Relaxed surfaces of Sc4Rh3Cu (P4/mmm)

Miller indices refer to the conventional cell with roughly a = 3.2 Å, c = 13.2 Å. A slab's termination, or an adsorbate's site, needn't be the most stable one. Unless it was free, the lattice is the bulk crystal's, which may come from another functional.

A (001) slab (1 Cu, 3 Rh and 4 Sc atoms), relaxed in r2SCAN with the first 5 atoms held:
8
Lattice="3.1844 0 0 0 3.1844 0 0 0 26.3773" pbc="T T F"
Sc 0 0 6.265
Rh 1.592 1.592 7.718
Sc 0 0 9.467
Rh 1.592 1.592 11.097
Sc 0 0 12.727
Rh 1.592 1.592 14.372
Sc 0 0 16.013
Cu 1.592 1.592 17.652

A (001) slab with CO added as an adsorbate (1 C, 4 Cu, 1 O, 12 Rh and 16 Sc atoms), relaxed in r2SCAN with the first 20 atoms held:
34
Lattice="6.3688 0 0 0 6.3688 0 0 0 26.3773" pbc="T T F"
Cu 1.592 1.592 6.229
Cu 4.777 1.592 6.229
Cu 1.592 4.777 6.229
Cu 4.777 4.777 6.229
Sc 0 0 7.866
Sc 3.184 0 7.866
Sc 0 3.184 7.866
Sc 3.184 3.184 7.866
Rh 1.592 1.592 9.508
Rh 4.777 1.592 9.508
Rh 1.592 4.777 9.508
Rh 4.777 4.777 9.508
Sc 0 0 11.15
Sc 3.184 0 11.15
Sc 0 3.184 11.15
Sc 3.184 3.184 11.15
Rh 1.592 1.592 12.78
Rh 4.777 1.592 12.78
Rh 1.592 4.777 12.78
Rh 4.777 4.777 12.78
Sc 3.192 3.193 14.426
Sc 6.366 3.193 14.395
Sc 3.193 6.36 14.425
Sc 6.366 6.361 14.395
Rh 1.622 1.592 15.967
Rh 4.788 1.592 16.086
Rh 1.581 4.777 16.091
Rh 4.769 4.777 16.109
Sc 0.035 0.044 17.599
Sc 0.035 3.14 17.6
Sc 3.11 0.071 17.704
Sc 3.107 3.115 17.707
C 1.481 1.596 18.308
O 2.747 1.59 18.999

A (001) slab with H added as an adsorbate (4 Cu, 1 H, 12 Rh and 16 Sc atoms), relaxed in r2SCAN with the first 20 atoms held:
33
Lattice="6.3688 0 0 0 6.3688 0 0 0 26.3773" pbc="T T F"
Cu 1.592 1.592 6.229
Cu 4.777 1.592 6.229
Cu 1.592 4.777 6.229
Cu 4.777 4.777 6.229
Sc 0 0 7.866
Sc 3.184 0 7.866
Sc 0 3.184 7.866
Sc 3.184 3.184 7.866
Rh 1.592 1.592 9.508
Rh 4.777 1.592 9.508
Rh 1.592 4.777 9.508
Rh 4.777 4.777 9.508
Sc 0 0 11.15
Sc 3.184 0 11.15
Sc 0 3.184 11.15
Sc 3.184 3.184 11.15
Rh 1.592 1.592 12.78
Rh 4.777 1.592 12.78
Rh 1.592 4.777 12.78
Rh 4.777 4.777 12.78
Sc 0 3.187 14.427
Sc 3.184 3.192 14.383
Sc 0 6.367 14.427
Sc 3.184 6.362 14.383
Rh 1.602 1.592 16.088
Rh 4.767 1.592 16.088
Rh 1.573 4.777 16.155
Rh 4.796 4.777 16.155
Sc 3.184 3.191 17.526
Sc 3.184 6.362 17.526
Sc 0 0.105 17.695
Sc 0 3.08 17.695
H 0 1.592 19.08

A (001) slab with H added as an adsorbate (4 Cu, 1 H, 12 Rh and 16 Sc atoms), relaxed in r2SCAN with the first 20 atoms held:
33
Lattice="6.3688 0 0 0 6.3688 0 0 0 26.3773" pbc="T T F"
Cu 1.592 1.592 6.229
Cu 4.777 1.592 6.229
Cu 1.592 4.777 6.229
Cu 4.777 4.777 6.229
Sc 0 0 7.866
Sc 3.184 0 7.866
Sc 0 3.184 7.866
Sc 3.184 3.184 7.866
Rh 1.592 1.592 9.508
Rh 4.777 1.592 9.508
Rh 1.592 4.777 9.508
Rh 4.777 4.777 9.508
Sc 0 0 11.15
Sc 3.184 0 11.15
Sc 0 3.184 11.15
Sc 3.184 3.184 11.15
Rh 1.592 1.592 12.78
Rh 4.777 1.592 12.78
Rh 1.592 4.777 12.78
Rh 4.777 4.777 12.78
Sc 3.193 3.193 14.41
Sc 6.36 3.193 14.41
Sc 3.193 6.36 14.41
Sc 6.36 6.36 14.41
Rh 1.592 1.592 15.962
Rh 4.777 1.592 16.182
Rh 1.592 4.777 16.182
Rh 4.777 4.777 16.224
Sc 0.053 0.053 17.626
Sc 3.132 0.053 17.626
Sc 0.053 3.132 17.626
Sc 3.132 3.132 17.626
H 1.592 1.592 18.718

A (001) slab with S added as an adsorbate (4 Cu, 12 Rh, 1 S and 16 Sc atoms), relaxed in r2SCAN with the first 20 atoms held:
33
Lattice="6.3688 0 0 0 6.3688 0 0 0 26.3773" pbc="T T F"
Cu 1.592 1.592 6.229
Cu 4.777 1.592 6.229
Cu 1.592 4.777 6.229
Cu 4.777 4.777 6.229
Sc 0 0 7.866
Sc 3.184 0 7.866
Sc 0 3.184 7.866
Sc 3.184 3.184 7.866
Rh 1.592 1.592 9.508
Rh 4.777 1.592 9.508
Rh 1.592 4.777 9.508
Rh 4.777 4.777 9.508
Sc 0 0 11.15
Sc 3.184 0 11.15
Sc 0 3.184 11.15
Sc 3.184 3.184 11.15
Rh 1.592 1.592 12.78
Rh 4.777 1.592 12.78
Rh 1.592 4.777 12.78
Rh 4.777 4.777 12.78
Sc 3.193 3.193 14.405
Sc 6.361 3.193 14.405
Sc 3.193 6.361 14.405
Sc 6.361 6.361 14.405
Rh 1.592 1.592 15.984
Rh 4.777 4.777 16.138
Rh 4.777 1.592 16.159
Rh 1.592 4.777 16.159
Sc 0.026 0.026 17.621
Sc 3.159 0.026 17.621
Sc 0.026 3.159 17.621
Sc 3.159 3.159 17.621
S 1.592 1.592 19.061

A (001) slab (1 Cu, 3 Rh and 4 Sc atoms), relaxed in RPBE with the first 4 atoms held:
8
Lattice="3.2338 0 0 0 3.2338 0 0 0 26.5464" pbc="T T F"
Sc 0 0 6.275
Rh 1.617 1.617 7.736
Sc 0 0 9.508
Rh 1.617 1.617 11.16
Sc 0 0 12.822
Rh 1.617 1.617 14.496
Sc 0 0 16.144
Cu 1.617 1.617 17.85

A (001) slab with CO added as an adsorbate (1 C, 4 Cu, 1 O, 12 Rh and 16 Sc atoms), relaxed in RPBE with the first 16 atoms held:
34
Lattice="6.4676 0 0 0 6.4676 0 0 0 26.5464" pbc="T T F"
Cu 1.617 1.617 6.207
Cu 4.851 1.617 6.207
Cu 1.617 4.851 6.207
Cu 4.851 4.851 6.207
Sc 0 0 7.913
Sc 3.234 0 7.913
Sc 0 3.234 7.913
Sc 3.234 3.234 7.913
Rh 1.617 1.617 9.563
Rh 4.851 1.617 9.563
Rh 1.617 4.851 9.563
Rh 4.851 4.851 9.563
Sc 0 0 11.234
Sc 3.234 0 11.234
Sc 0 3.234 11.234
Sc 3.234 3.234 11.234
Rh 1.623 1.617 12.895
Rh 4.849 1.617 12.892
Rh 1.618 4.851 12.912
Rh 4.848 4.851 12.893
Sc 6.465 0.009 14.527
Sc 6.465 3.225 14.527
Sc 3.243 0.009 14.563
Sc 3.243 3.225 14.563
Rh 1.651 4.851 16.118
Rh 4.867 4.851 16.249
Rh 1.606 1.617 16.254
Rh 4.844 1.617 16.269
Sc 0.046 3.283 17.765
Sc 0.046 6.418 17.765
Sc 3.153 3.313 17.879
Sc 3.153 6.389 17.879
C 1.505 4.851 18.475
O 2.773 4.851 19.193

A (001) slab with CO added as an adsorbate (1 C, 4 Cu, 1 O, 12 Rh and 16 Sc atoms), relaxed in RPBE with the first 16 atoms held:
34
Lattice="6.4676 0 0 0 6.4676 0 0 0 26.5464" pbc="T T F"
Cu 1.617 1.617 6.207
Cu 4.851 1.617 6.207
Cu 1.617 4.851 6.207
Cu 4.851 4.851 6.207
Sc 0 0 7.913
Sc 3.234 0 7.913
Sc 0 3.234 7.913
Sc 3.234 3.234 7.913
Rh 1.617 1.617 9.563
Rh 4.851 1.617 9.563
Rh 1.617 4.851 9.563
Rh 4.851 4.851 9.563
Sc 0 0 11.234
Sc 3.234 0 11.234
Sc 0 3.234 11.234
Sc 3.234 3.234 11.234
Rh 1.615 1.615 12.911
Rh 4.852 1.616 12.896
Rh 1.616 4.852 12.896
Rh 4.853 4.853 12.894
Sc 3.244 3.244 14.529
Sc 6.455 6.455 14.541
Sc 6.464 3.237 14.552
Sc 3.237 6.464 14.552
Rh 1.627 1.627 16.162
Rh 4.843 1.615 16.248
Rh 1.615 4.843 16.248
Rh 4.846 4.846 16.263
Sc 0.017 0.017 17.815
Sc 3.114 0.077 17.843
Sc 0.077 3.114 17.843
Sc 3.223 3.223 17.775
C 1.394 1.394 18.569
O 2.24 2.24 19.254

A (001) slab with H added as an adsorbate (4 Cu, 1 H, 12 Rh and 16 Sc atoms), relaxed in RPBE with the first 16 atoms held:
33
Lattice="6.4676 0 0 0 6.4676 0 0 0 26.5464" pbc="T T F"
Cu 1.617 1.617 6.207
Cu 4.851 1.617 6.207
Cu 1.617 4.851 6.207
Cu 4.851 4.851 6.207
Sc 0 0 7.913
Sc 3.234 0 7.913
Sc 0 3.234 7.913
Sc 3.234 3.234 7.913
Rh 1.617 1.617 9.563
Rh 4.851 1.617 9.563
Rh 1.617 4.851 9.563
Rh 4.851 4.851 9.563
Sc 0 0 11.234
Sc 3.234 0 11.234
Sc 0 3.234 11.234
Sc 3.234 3.234 11.234
Rh 1.612 1.617 12.913
Rh 4.856 1.617 12.913
Rh 1.61 4.851 12.912
Rh 4.858 4.851 12.912
Sc 3.234 3.243 14.52
Sc 3.234 6.459 14.52
Sc 0 3.237 14.568
Sc 0 6.465 14.568
Rh 1.625 1.617 16.254
Rh 4.842 1.617 16.254
Rh 1.598 4.851 16.327
Rh 4.869 4.851 16.327
Sc 3.234 3.238 17.696
Sc 3.234 6.464 17.696
Sc 0 0.107 17.872
Sc 0 3.127 17.872
H 0 1.617 19.266

A (001) slab with H added as an adsorbate (4 Cu, 1 H, 12 Rh and 16 Sc atoms), relaxed in RPBE with the first 16 atoms held:
33
Lattice="6.4676 0 0 0 6.4676 0 0 0 26.5464" pbc="T T F"
Cu 1.617 1.617 6.207
Cu 4.851 1.617 6.207
Cu 1.617 4.851 6.207
Cu 4.851 4.851 6.207
Sc 0 0 7.913
Sc 3.234 0 7.913
Sc 0 3.234 7.913
Sc 3.234 3.234 7.913
Rh 1.617 1.617 9.563
Rh 4.851 1.617 9.563
Rh 1.617 4.851 9.563
Rh 4.851 4.851 9.563
Sc 0 0 11.234
Sc 3.234 0 11.234
Sc 0 3.234 11.234
Sc 3.234 3.234 11.234
Rh 1.611 1.611 12.899
Rh 4.855 1.613 12.911
Rh 1.613 4.855 12.911
Rh 4.857 4.857 12.904
Sc 3.235 0.001 14.55
Sc 0.001 3.235 14.55
Sc 3.254 3.254 14.511
Sc 6.465 6.465 14.572
Rh 1.675 1.675 16.135
Rh 4.855 1.59 16.338
Rh 4.844 4.844 16.288
Rh 1.59 4.855 16.338
Sc 3.339 3.339 17.72
Sc 2.97 0.161 17.831
Sc 0.161 2.97 17.831
Sc 6.343 6.343 17.842
H 1.096 1.096 19.046

A (001) slab with S added as an adsorbate (4 Cu, 12 Rh, 1 S and 16 Sc atoms), relaxed in RPBE with the first 16 atoms held:
33
Lattice="6.4676 0 0 0 6.4676 0 0 0 26.5464" pbc="T T F"
Cu 1.617 1.617 6.207
Cu 4.851 1.617 6.207
Cu 1.617 4.851 6.207
Cu 4.851 4.851 6.207
Sc 0 0 7.913
Sc 3.234 0 7.913
Sc 0 3.234 7.913
Sc 3.234 3.234 7.913
Rh 1.617 1.617 9.563
Rh 4.851 1.617 9.563
Rh 1.617 4.851 9.563
Rh 4.851 4.851 9.563
Sc 0 0 11.234
Sc 3.234 0 11.234
Sc 0 3.234 11.234
Sc 3.234 3.234 11.234
Rh 1.617 1.617 12.895
Rh 4.851 1.617 12.912
Rh 1.617 4.851 12.912
Rh 4.851 4.851 12.905
Sc 3.241 3.241 14.543
Sc 6.46 3.241 14.543
Sc 3.241 6.46 14.543
Sc 6.46 6.46 14.543
Rh 1.617 1.617 16.153
Rh 4.851 1.617 16.322
Rh 1.617 4.851 16.322
Rh 4.851 4.851 16.298
Sc 0.026 0.026 17.793
Sc 3.208 0.026 17.793
Sc 0.026 3.208 17.793
Sc 3.208 3.208 17.793
S 1.617 1.617 19.246

A (104) slab (4 Cu, 12 Rh and 16 Sc atoms), relaxed in r2SCAN:
32
Lattice="3.1844 0 0 0 18.3153 0 0 0 21.8178" pbc="T T F"
Sc 0 3.466 7.33
Sc 0 8.41 7.395
Cu 1.592 5.896 7.545
Sc 0 12.878 7.484
Sc 0 17.37 7.535
Rh 1.592 10.567 7.644
Rh 1.592 15.151 7.747
Rh 1.592 1.374 7.775
Cu 1.592 3.687 9.56
Rh 1.592 8.208 9.616
Sc 0 5.975 9.674
Sc 0 10.556 9.756
Rh 1.592 12.83 9.759
Sc 0 1.327 9.861
Sc 0 15.102 9.856
Rh 1.592 17.39 9.859
Sc 0 3.7 11.957
Rh 1.592 5.953 11.959
Sc 0 8.24 11.962
Rh 1.592 10.513 12.059
Sc 0 12.787 12.061
Sc 0 17.368 12.143
Rh 1.592 15.134 12.201
Cu 1.592 1.34 12.257
Rh 1.592 3.653 14.043
Rh 1.592 8.192 14.071
Rh 1.592 12.776 14.174
Sc 0 5.972 14.283
Sc 0 10.465 14.334
Cu 1.592 17.447 14.273
Sc 0 14.932 14.423
Sc 0 1.562 14.487

A (104) slab with CO added as an adsorbate (1 C, 8 Cu, 1 O, 24 Rh and 32 Sc atoms), relaxed in r2SCAN with the first 32 atoms held:
66
Lattice="6.3688 0 0 0 18.3153 0 0 0 21.8178" pbc="T T F"
Sc 0 3.466 6.08
Sc 3.184 3.466 6.08
Sc 0 8.41 6.145
Sc 3.184 8.41 6.145
Sc 0 12.878 6.234
Sc 3.184 12.878 6.234
Cu 1.592 5.896 6.295
Cu 4.777 5.896 6.295
Sc 0 17.37 6.285
Sc 3.184 17.37 6.285
Rh 1.592 10.567 6.394
Rh 4.777 10.567 6.394
Rh 1.592 1.374 6.525
Rh 4.777 1.374 6.525
Rh 1.592 15.151 6.497
Rh 4.777 15.151 6.497
Cu 1.592 3.687 8.31
Cu 4.777 3.687 8.31
Sc 0 5.975 8.424
Sc 3.184 5.975 8.424
Rh 1.592 8.208 8.366
Rh 4.777 8.208 8.366
Sc 0 10.556 8.506
Sc 3.184 10.556 8.506
Rh 1.592 12.83 8.509
Rh 4.777 12.83 8.509
Sc 0 1.327 8.611
Sc 3.184 1.327 8.611
Sc 0 15.102 8.606
Sc 3.184 15.102 8.606
Rh 1.592 17.39 8.609
Rh 4.777 17.39 8.609
Sc 0 3.684 10.706
Sc 3.184 3.718 10.68
Rh 1.59 5.961 10.709
Rh 4.779 5.961 10.709
Sc 0 8.241 10.707
Sc 3.184 8.244 10.713
Rh 1.591 10.509 10.805
Rh 4.778 10.509 10.805
Sc 0 12.795 10.816
Sc 3.184 12.77 10.8
Sc 3.184 17.353 10.818
Rh 1.588 15.121 10.942
Rh 4.78 15.121 10.942
Cu 1.648 1.355 10.986
Cu 4.721 1.355 10.986
Sc 0 17.383 11.074
Rh 1.591 3.685 12.774
Rh 4.778 3.685 12.774
Rh 1.599 8.195 12.824
Rh 4.77 8.195 12.824
Rh 1.566 12.745 12.922
Rh 4.803 12.745 12.922
Sc 0 5.993 13.035
Sc 3.184 5.97 13.038
Sc 0 10.438 13.093
Sc 3.184 10.483 13.092
Cu 1.926 17.348 13.079
Cu 4.443 17.348 13.079
Sc 3.184 1.649 13.226
Sc 3.184 14.824 13.168
Sc 0 15.011 13.205
Sc 0 1.487 13.288
C 0 17.411 13.563
O 0 18.268 14.595

A (104) slab with CO added as an adsorbate (1 C, 8 Cu, 1 O, 24 Rh and 32 Sc atoms), relaxed in r2SCAN with the first 32 atoms held:
66
Lattice="6.3688 0 0 0 18.3153 0 0 0 21.8178" pbc="T T F"
Sc 0 3.466 6.08
Sc 3.184 3.466 6.08
Sc 0 8.41 6.145
Sc 3.184 8.41 6.145
Sc 0 12.878 6.234
Sc 3.184 12.878 6.234
Cu 1.592 5.896 6.295
Cu 4.777 5.896 6.295
Sc 0 17.37 6.285
Sc 3.184 17.37 6.285
Rh 1.592 10.567 6.394
Rh 4.777 10.567 6.394
Rh 1.592 1.374 6.525
Rh 4.777 1.374 6.525
Rh 1.592 15.151 6.497
Rh 4.777 15.151 6.497
Cu 1.592 3.687 8.31
Cu 4.777 3.687 8.31
Sc 0 5.975 8.424
Sc 3.184 5.975 8.424
Rh 1.592 8.208 8.366
Rh 4.777 8.208 8.366
Sc 0 10.556 8.506
Sc 3.184 10.556 8.506
Rh 1.592 12.83 8.509
Rh 4.777 12.83 8.509
Sc 0 1.327 8.611
Sc 3.184 1.327 8.611
Sc 0 15.102 8.606
Sc 3.184 15.102 8.606
Rh 1.592 17.39 8.609
Rh 4.777 17.39 8.609
Sc 0.005 3.703 10.683
Sc 3.18 3.703 10.683
Rh 4.777 5.958 10.719
Sc 3.204 8.243 10.698
Sc 6.35 8.243 10.698
Rh 1.592 6.01 10.754
Rh 1.592 10.466 10.84
Rh 4.777 10.519 10.821
Sc 0.002 12.787 10.807
Sc 3.183 12.787 10.807
Sc 0 17.377 10.889
Sc 3.185 17.377 10.889
Cu 1.592 1.347 10.99
Cu 4.777 1.349 10.993
Rh 1.592 15.138 10.952
Rh 4.777 15.135 10.952
Rh 1.592 3.653 12.772
Rh 4.777 3.654 12.775
Rh 4.777 8.193 12.812
Rh 1.592 12.774 12.917
Rh 4.777 12.779 12.924
Sc 3.196 5.941 13.04
Sc 6.358 5.942 13.041
Rh 1.592 8.208 13.029
Cu 1.592 17.443 13.017
Cu 4.777 17.446 13.016
Sc 3.193 10.499 13.107
Sc 6.361 10.498 13.108
Sc -0.001 1.553 13.22
Sc 3.185 1.553 13.22
Sc 0.001 14.945 13.17
Sc 3.183 14.945 13.17
C 1.598 8.224 14.88
O 1.602 8.218 16.041

A (104) slab (8 Cu, 24 Rh and 32 Sc atoms), relaxed in r2SCAN with the first 32 atoms held:
64
Lattice="6.3688 0 0 0 18.3153 0 0 0 21.8178" pbc="T T F"
Sc 0 3.466 6.08
Sc 3.184 3.466 6.08
Sc 0 8.41 6.145
Sc 3.184 8.41 6.145
Sc 0 12.878 6.234
Sc 3.184 12.878 6.234
Cu 1.592 5.896 6.295
Cu 4.777 5.896 6.295
Sc 0 17.37 6.285
Sc 3.184 17.37 6.285
Rh 1.592 10.567 6.394
Rh 4.777 10.567 6.394
Rh 1.592 1.374 6.525
Rh 4.777 1.374 6.525
Rh 1.592 15.151 6.497
Rh 4.777 15.151 6.497
Cu 1.592 3.687 8.31
Cu 4.777 3.687 8.31
Sc 0 5.975 8.424
Sc 3.184 5.975 8.424
Rh 1.592 8.208 8.366
Rh 4.777 8.208 8.366
Sc 0 10.556 8.506
Sc 3.184 10.556 8.506
Rh 1.592 12.83 8.509
Rh 4.777 12.83 8.509
Sc 0 1.327 8.611
Sc 3.184 1.327 8.611
Sc 0 15.102 8.606
Sc 3.184 15.102 8.606
Rh 1.592 17.39 8.609
Rh 4.777 17.39 8.609
Sc 0 3.689 10.692
Sc 3.184 3.69 10.693
Rh 1.592 5.947 10.71
Rh 4.777 5.947 10.71
Sc 0 8.236 10.712
Sc 3.184 8.235 10.713
Rh 1.593 10.509 10.811
Rh 4.776 10.509 10.811
Sc 0 12.784 10.811
Sc 3.184 12.784 10.811
Sc 0 17.37 10.899
Sc 3.184 17.373 10.889
Cu 1.585 1.34 10.995
Cu 4.784 1.34 10.995
Rh 1.591 15.131 10.953
Rh 4.778 15.131 10.953
Rh 1.592 3.649 12.786
Rh 4.776 3.649 12.786
Rh 1.591 8.182 12.824
Rh 4.778 8.182 12.824
Rh 1.593 12.767 12.926
Rh 4.776 12.767 12.926
Sc 0 5.957 13.034
Sc 3.184 5.959 13.034
Cu 1.599 17.437 13.02
Cu 4.769 17.437 13.02
Sc 0 10.456 13.088
Sc 3.184 10.458 13.088
Sc 0 1.555 13.224
Sc 3.184 1.552 13.219
Sc 0 14.928 13.174
Sc 3.184 14.932 13.171

A (110) slab (4 Cu, 12 Rh and 16 Sc atoms), relaxed in r2SCAN:
32
Lattice="4.5034 0 0 0 13.1607 0 0 0 21.6552" pbc="T T F"
Sc 0 1.611 7.372
Sc 0 4.802 7.406
Sc 0 8.359 7.406
Sc 0 11.55 7.372
Rh 2.252 0 7.593
Rh 2.252 3.274 7.624
Rh 2.252 9.886 7.624
Cu 2.252 6.58 7.728
Cu 0 6.58 9.429
Rh 0 0 9.665
Sc 2.252 1.609 9.688
Rh 0 3.252 9.68
Sc 2.252 4.85 9.718
Sc 2.252 8.311 9.718
Rh 0 9.908 9.68
Sc 2.252 11.552 9.688
Sc 0 4.85 11.937
Sc 0 8.311 11.937
Rh 2.252 0 11.99
Sc 0 1.609 11.967
Rh 2.252 3.252 11.976
Rh 2.252 9.908 11.976
Sc 0 11.552 11.967
Cu 2.252 6.58 12.226
Cu 0 6.58 13.928
Rh 0 3.274 14.031
Rh 0 9.886 14.031
Rh 0 0 14.062
Sc 2.252 4.802 14.249
Sc 2.252 8.359 14.249
Sc 2.252 1.611 14.283
Sc 2.252 11.55 14.283

A (110) slab with CO added as an adsorbate (1 C, 8 Cu, 1 O, 24 Rh and 32 Sc atoms), relaxed in r2SCAN with the first 32 atoms held:
66
Lattice="9.0069 0 0 0 13.1607 0 0 0 21.6552" pbc="T T F"
Sc 0 1.611 6.122
Sc 4.503 1.611 6.122
Sc 0 11.55 6.122
Sc 4.503 11.55 6.122
Sc 0 4.802 6.156
Sc 4.503 4.802 6.156
Sc 0 8.359 6.156
Sc 4.503 8.359 6.156
Rh 2.252 0 6.343
Rh 6.755 0 6.343
Rh 2.252 3.274 6.374
Rh 6.755 3.274 6.374
Rh 2.252 9.886 6.374
Rh 6.755 9.886 6.374
Cu 2.252 6.58 6.478
Cu 6.755 6.58 6.478
Cu 0 6.58 8.179
Cu 4.503 6.58 8.179
Rh 0 0 8.415
Rh 4.503 0 8.415
Sc 2.252 1.609 8.438
Sc 6.755 1.609 8.438
Rh 0 3.252 8.43
Rh 4.503 3.252 8.43
Rh 0 9.908 8.43
Rh 4.503 9.908 8.43
Sc 2.252 11.552 8.438
Sc 6.755 11.552 8.438
Sc 2.252 4.85 8.468
Sc 6.755 4.85 8.468
Sc 2.252 8.311 8.468
Sc 6.755 8.311 8.468
Sc 4.503 1.609 10.709
Sc 0 1.65 10.685
Rh 2.257 3.253 10.725
Rh 6.749 3.253 10.726
Sc 0 4.866 10.683
Sc 4.503 4.853 10.68
Sc 0 8.294 10.683
Sc 4.503 8.308 10.68
Rh 2.257 9.908 10.725
Rh 6.749 9.908 10.726
Sc 0 11.51 10.685
Sc 4.503 11.552 10.709
Rh 2.196 0 10.773
Rh 6.811 0 10.773
Cu 2.256 6.58 10.967
Cu 6.751 6.58 10.968
Cu 0 6.58 12.682
Cu 4.503 6.58 12.667
Rh 4.502 0 12.787
Rh 0 3.282 12.759
Rh 4.503 3.27 12.778
Rh 0 9.878 12.759
Rh 4.503 9.89 12.778
Rh 9.006 0 12.988
Sc 2.268 1.633 13.037
Sc 6.738 1.633 13.038
Sc 2.253 4.809 12.998
Sc 6.754 4.809 12.998
Sc 2.253 8.352 12.998
Sc 6.754 8.352 12.998
Sc 2.268 11.528 13.037
Sc 6.738 11.528 13.038
C 0.007 0 14.836
O 0.015 0 15.997

A (110) slab with CO added as an adsorbate (1 C, 8 Cu, 1 O, 24 Rh and 32 Sc atoms), relaxed in r2SCAN with the first 32 atoms held:
66
Lattice="9.0069 0 0 0 13.1607 0 0 0 21.6552" pbc="T T F"
Sc 0 1.611 6.122
Sc 4.503 1.611 6.122
Sc 0 11.55 6.122
Sc 4.503 11.55 6.122
Sc 0 4.802 6.156
Sc 4.503 4.802 6.156
Sc 0 8.359 6.156
Sc 4.503 8.359 6.156
Rh 2.252 0 6.343
Rh 6.755 0 6.343
Rh 2.252 3.274 6.374
Rh 6.755 3.274 6.374
Rh 2.252 9.886 6.374
Rh 6.755 9.886 6.374
Cu 2.252 6.58 6.478
Cu 6.755 6.58 6.478
Cu 0 6.58 8.179
Cu 4.503 6.58 8.179
Rh 0 0 8.415
Rh 4.503 0 8.415
Sc 2.252 1.609 8.438
Sc 6.755 1.609 8.438
Rh 0 3.252 8.43
Rh 4.503 3.252 8.43
Rh 0 9.908 8.43
Rh 4.503 9.908 8.43
Sc 2.252 11.552 8.438
Sc 6.755 11.552 8.438
Sc 2.252 4.85 8.468
Sc 6.755 4.85 8.468
Sc 2.252 8.311 8.468
Sc 6.755 8.311 8.468
Sc 4.507 1.607 10.696
Sc 8.999 1.577 10.669
Rh 2.236 3.214 10.744
Rh 6.777 3.263 10.746
Sc 4.497 4.837 10.682
Sc 0.004 8.3 10.662
Sc 4.493 8.319 10.659
Rh 2.25 9.911 10.722
Rh 6.746 9.91 10.72
Sc 9.004 11.526 10.71
Sc 4.502 11.55 10.704
Rh 2.254 13.144 10.734
Rh 6.754 13.151 10.735
Sc 0.032 4.846 10.757
Cu 6.715 6.607 10.948
Cu 2.259 6.596 11.02
Cu 4.511 6.603 12.641
Rh 0.007 0.02 12.799
Rh 0.068 3.116 12.819
Rh 4.531 3.23 12.77
Cu 8.936 6.815 12.78
Rh 8.994 9.823 12.784
Rh 4.494 9.948 12.775
Rh 4.514 13.121 12.805
Sc 2.313 1.576 13.03
Sc 6.723 1.6 13.03
Sc 6.725 4.844 13.015
Sc 2.303 8.402 13.01
Sc 6.668 8.415 13.007
Sc 2.204 11.54 13.039
Sc 6.798 11.557 13.038
Sc 2.349 4.841 13.104
C 8.92 4.948 13.652
O 0.872 5.19 14.493

A (110) slab with CO added as an adsorbate (1 C, 8 Cu, 1 O, 24 Rh and 32 Sc atoms), relaxed in r2SCAN with the first 32 atoms held:
66
Lattice="9.0069 0 0 0 13.1607 0 0 0 21.6552" pbc="T T F"
Sc 0 1.611 6.122
Sc 4.503 1.611 6.122
Sc 0 11.55 6.122
Sc 4.503 11.55 6.122
Sc 0 4.802 6.156
Sc 4.503 4.802 6.156
Sc 0 8.359 6.156
Sc 4.503 8.359 6.156
Rh 2.252 0 6.343
Rh 6.755 0 6.343
Rh 2.252 3.274 6.374
Rh 6.755 3.274 6.374
Rh 2.252 9.886 6.374
Rh 6.755 9.886 6.374
Cu 2.252 6.58 6.478
Cu 6.755 6.58 6.478
Cu 0 6.58 8.179
Cu 4.503 6.58 8.179
Rh 0 0 8.415
Rh 4.503 0 8.415
Sc 2.252 1.609 8.438
Sc 6.755 1.609 8.438
Rh 0 3.252 8.43
Rh 4.503 3.252 8.43
Rh 0 9.908 8.43
Rh 4.503 9.908 8.43
Sc 2.252 11.552 8.438
Sc 6.755 11.552 8.438
Sc 2.252 4.85 8.468
Sc 6.755 4.85 8.468
Sc 2.252 8.311 8.468
Sc 6.755 8.311 8.468
Sc 0.008 1.616 10.694
Sc 4.517 1.565 10.666
Sc 0.004 4.855 10.685
Sc 4.481 4.861 10.698
Sc 0.001 8.314 10.67
Sc 4.496 8.321 10.672
Rh 2.25 9.916 10.72
Rh 6.756 9.91 10.718
Sc 0.004 11.545 10.709
Sc 4.507 11.536 10.712
Rh 6.773 13.15 10.734
Rh 2.254 13.157 10.738
Rh 2.307 3.249 10.759
Rh 6.712 3.238 10.758
Cu 2.242 6.57 11.024
Cu 6.755 6.593 10.988
Cu 4.497 6.667 12.645
Rh 0.017 3.256 12.749
Cu 8.983 6.631 12.659
Rh 4.531 0.009 12.785
Rh 4.503 9.898 12.783
Rh 9.006 9.903 12.777
Rh 0.02 13.154 12.806
Rh 4.577 3.228 12.908
Sc 2.252 1.609 13.005
Sc 6.812 1.58 13.044
Sc 6.797 4.805 13.006
Sc 2.233 8.394 12.999
Sc 6.756 8.378 12.998
Sc 6.758 11.533 13.035
Sc 2.262 11.552 13.039
Sc 2.099 4.873 13.138
C 3.908 3.871 14.476
O 3.157 4.468 15.199

A (001) slab with H added as an adsorbate (4 Cu, 1 H, 12 Rh and 16 Sc atoms), relaxed in r2SCAN with the first 16 atoms held:
33
Lattice="6.3688 0 0 0 6.3688 0 0 0 26.3773" pbc="T T F"
Cu 1.592 1.592 6.229
Cu 4.777 1.592 6.229
Cu 1.592 4.777 6.229
Cu 4.777 4.777 6.229
Sc 0 0 7.866
Sc 3.184 0 7.866
Sc 0 3.184 7.866
Sc 3.184 3.184 7.866
Rh 1.592 1.592 9.508
Rh 4.777 1.592 9.508
Rh 1.592 4.777 9.508
Rh 4.777 4.777 9.508
Sc 0 0 11.15
Sc 3.184 0 11.15
Sc 0 3.184 11.15
Sc 3.184 3.184 11.15
Rh 1.586 1.592 12.807
Rh 4.783 1.592 12.807
Rh 1.585 4.777 12.809
Rh 4.784 4.777 12.809
Sc 0 3.186 14.445
Sc 3.184 3.191 14.396
Sc 0 6.367 14.445
Sc 3.184 6.362 14.396
Rh 1.603 1.592 16.105
Rh 4.766 1.592 16.105
Rh 1.572 4.777 16.171
Rh 4.797 4.777 16.171
Sc 3.184 3.191 17.54
Sc 3.184 6.362 17.54
Sc 0 0.106 17.712
Sc 0 3.079 17.712
H 0 1.592 19.098
